Relaxed point defects in Li3AlSe3 (P3m1)

Each is one defect in a periodic cell, named by the atoms that it adds and removes. Nearby atoms may have rearranged, and its site needn't be the most stable one. Unless it was free, the lattice is the bulk crystal's, which may come from another functional.

As in place of one Se atom (Al12AsLi36Se35, charge +1), loosely relaxed in r2SCAN:
84
Lattice="0 0 10.3163 12.2921 7.0969 0 0 14.1937 0" pbc="T T T"
Se 6.275 3.623 0.032
Se 4.091 7.213 0.033
Se 8.294 14.131 0.033
As 11.723 6.769 0.069
Se 0.069 7.106 0.088
Se 7.931 7.132 0.07
Se 6.188 10.7 0.088
Se 10.139 17.495 0.068
Se 10.194 10.505 0.215
Se 1.902 10.674 0.217
Al 2.756 15.781 0.305
Al 4.335 4.772 0.888
Al 6.302 15.561 0.887
Al 9.845 8.207 0.986
Al 1.868 8.407 1.017
Al 6.171 8.458 0.976
Al 8.214 11.608 1.016
Al 10.411 15.31 0.976
Al 12.028 18.614 0.985
Li 0.128 4.755 1.231
Li 4.181 11.929 1.23
Li 8.252 4.764 1.319
Se 1.084 14.81 1.573
Li 12.011 9.387 2.924
Li 1.842 12.793 2.933
Se 4.07 4.843 3.155
Se 6.228 15.298 3.154
Se 10.034 8.114 3.289
Se 2.084 8.302 3.291
Se 5.993 8.427 3.264
Se 8.233 11.848 3.29
Se 10.295 15.168 3.264
Se 12.037 18.825 3.289
Se 0.223 4.413 3.679
Se 8.022 4.632 3.732
Li 4.001 9.784 3.7
Se 3.937 12.177 3.679
Li 10.475 12.764 3.699
Li 6.146 6.036 3.804
Li 8.301 16.498 3.8
Li 4.537 2.62 3.936
Li 2.001 5.949 3.906
Li 6.155 12.953 3.907
Li 10.045 5.802 4.043
Li 8.126 9.478 3.995
Li 12.271 16.491 3.995
Li 4.151 4.816 5.735
Li 6.247 15.383 5.734
Li 2.096 8.404 5.814
Li 6.141 8.372 5.82
Li 10.358 8.422 5.804
Li 8.326 11.807 5.813
Li 0.176 11.857 5.805
Li 10.32 15.327 5.819
Li 2.001 1.158 5.994
Li 12.231 11.659 6.039
Li 3.922 11.858 6.04
Li 8.156 4.708 6.089
Se 4.127 2.383 6.415
Se 0.034 9.489 6.619
Se 8.235 9.479 6.619
Se 2.199 6.055 6.893
Se 6.344 13.071 6.891
Se 6.011 6.034 6.982
Se 10.369 5.988 6.95
Se 8.231 16.383 6.983
Se 4.109 9.419 7.06
Se 10.212 13.043 7.058
Se 0.062 2.24 7.266
Se 1.97 13.129 7.262
Li 2.307 3.584 7.678
Li 4.257 14.4 7.675
Li 5.979 3.452 7.82
Al 4.101 7.166 7.83
Al 8.257 14.162 7.83
Li 0.06 7.303 7.864
Li 8.202 7.309 7.851
Li 6.355 10.595 7.864
Li 10.43 17.643 7.851
Al 12.244 7.069 7.972
Li 1.858 10.548 8.009
Li 10.064 10.53 8.008
Se 2.368 3.812 10.188
Se 4.49 14.336 10.186

As in place of one Se atom (Al12AsLi36Se35, atomic moments summing to 0.4 μB), loosely relaxed in r2SCAN:
84
Lattice="0 0 10.3163 12.2921 7.0969 0 0 14.1937 0" pbc="T T T"
Se 6.263 3.616 0.039
Se 4.088 7.236 0.034
Se 8.312 14.116 0.033
As 11.753 6.786 0.087
Se 0.079 7.103 0.086
Se 7.946 7.14 0.081
Se 6.189 10.711 0.086
Se 10.156 17.505 0.079
Se 10.201 10.505 0.201
Se 1.906 10.68 0.204
Al 4.293 4.762 0.882
Al 6.273 15.53 0.882
Al 3 15.923 0.863
Al 9.89 8.198 0.982
Al 1.871 8.421 1.005
Al 6.181 8.467 0.97
Al 8.228 11.604 1.004
Al 10.424 15.313 0.969
Al 12.043 18.66 0.982
Li 0.224 4.708 1.198
Li 4.19 12.035 1.199
Li 8.237 4.756 1.31
Se 1.134 14.843 1.686
Li 12.051 9.359 3.001
Li 1.839 12.844 3.001
Se 4.129 4.838 3.165
Se 6.254 15.35 3.165
Se 10.016 8.144 3.296
Se 2.081 8.295 3.282
Se 5.979 8.43 3.261
Se 8.224 11.849 3.282
Se 10.29 15.155 3.261
Se 12.057 18.795 3.296
Se 0.237 4.433 3.665
Se 8.082 4.666 3.736
Li 3.987 9.796 3.665
Se 3.96 12.181 3.667
Li 10.478 12.748 3.663
Li 4.25 2.454 3.769
Li 6.186 6.036 3.761
Li 8.32 16.534 3.757
Li 2.048 5.933 3.888
Li 6.164 13.001 3.889
Li 8.103 9.484 3.994
Li 12.265 16.469 3.994
Li 10.099 5.833 4.055
Li 4.179 4.774 5.706
Li 6.224 15.427 5.705
Li 2.088 8.386 5.809
Li 6.126 8.353 5.819
Li 10.326 8.403 5.795
Li 0.147 11.839 5.795
Li 8.307 11.809 5.808
Li 10.296 15.323 5.818
Li 1.957 1.13 5.936
Li 12.253 11.659 6.027
Li 3.931 11.878 6.029
Li 8.16 4.711 6.094
Se 4.084 2.358 6.35
Se 0.019 9.468 6.62
Se 8.209 9.476 6.62
Se 2.206 6.035 6.884
Se 10.362 5.983 6.938
Se 6.33 13.087 6.883
Se 6.006 6.021 6.995
Se 4.097 9.411 7.048
Se 10.2 13.037 7.046
Se 8.217 16.385 6.996
Se 0.024 2.221 7.197
Se 1.935 13.104 7.197
Li 2.296 3.507 7.701
Li 4.186 14.429 7.7
Li 5.924 3.42 7.835
Al 4.093 7.157 7.83
Al 8.246 14.159 7.83
Li 0.062 7.279 7.86
Li 8.201 7.297 7.86
Li 6.336 10.608 7.861
Li 10.42 17.648 7.859
Al 12.242 7.068 7.996
Li 10.07 10.513 7.992
Li 1.846 10.562 7.994
Se 2.381 3.8 10.176
Se 4.484 14.355 10.174
